Relaxed crystal structures

TlGe3SbTe5 (R3m), relaxed in r2SCAN+rVV10:
{"group": "R3m", "cell": {"a": 4.261, "c": 55.951}, "sites": [["Tl", "3a", 0, 0, 0], ["Ge", "3a", 0, 0, 0.1936], ["Ge", "3a", 0, 0, 0.4024], ["Ge", "3a", 0, 0, 0.7978], ["Sb", "3a", 0, 0, 0.594], ["Te", "3a", 0, 0, 0.1053], ["Te", "3a", 0, 0, 0.294], ["Te", "3a", 0, 0, 0.5008], ["Te", "3a", 0, 0, 0.71], ["Te", "3a", 0, 0, 0.8955]]}

InBi (Fm-3m), no spin, relaxed in r2SCAN+rVV10:
{"group": "Fm-3m", "cell": {"a": 6.219}, "sites": [["In", "4a", 0, 0, 0], ["Bi", "4b", 0.5, 0.5, 0.5]]}
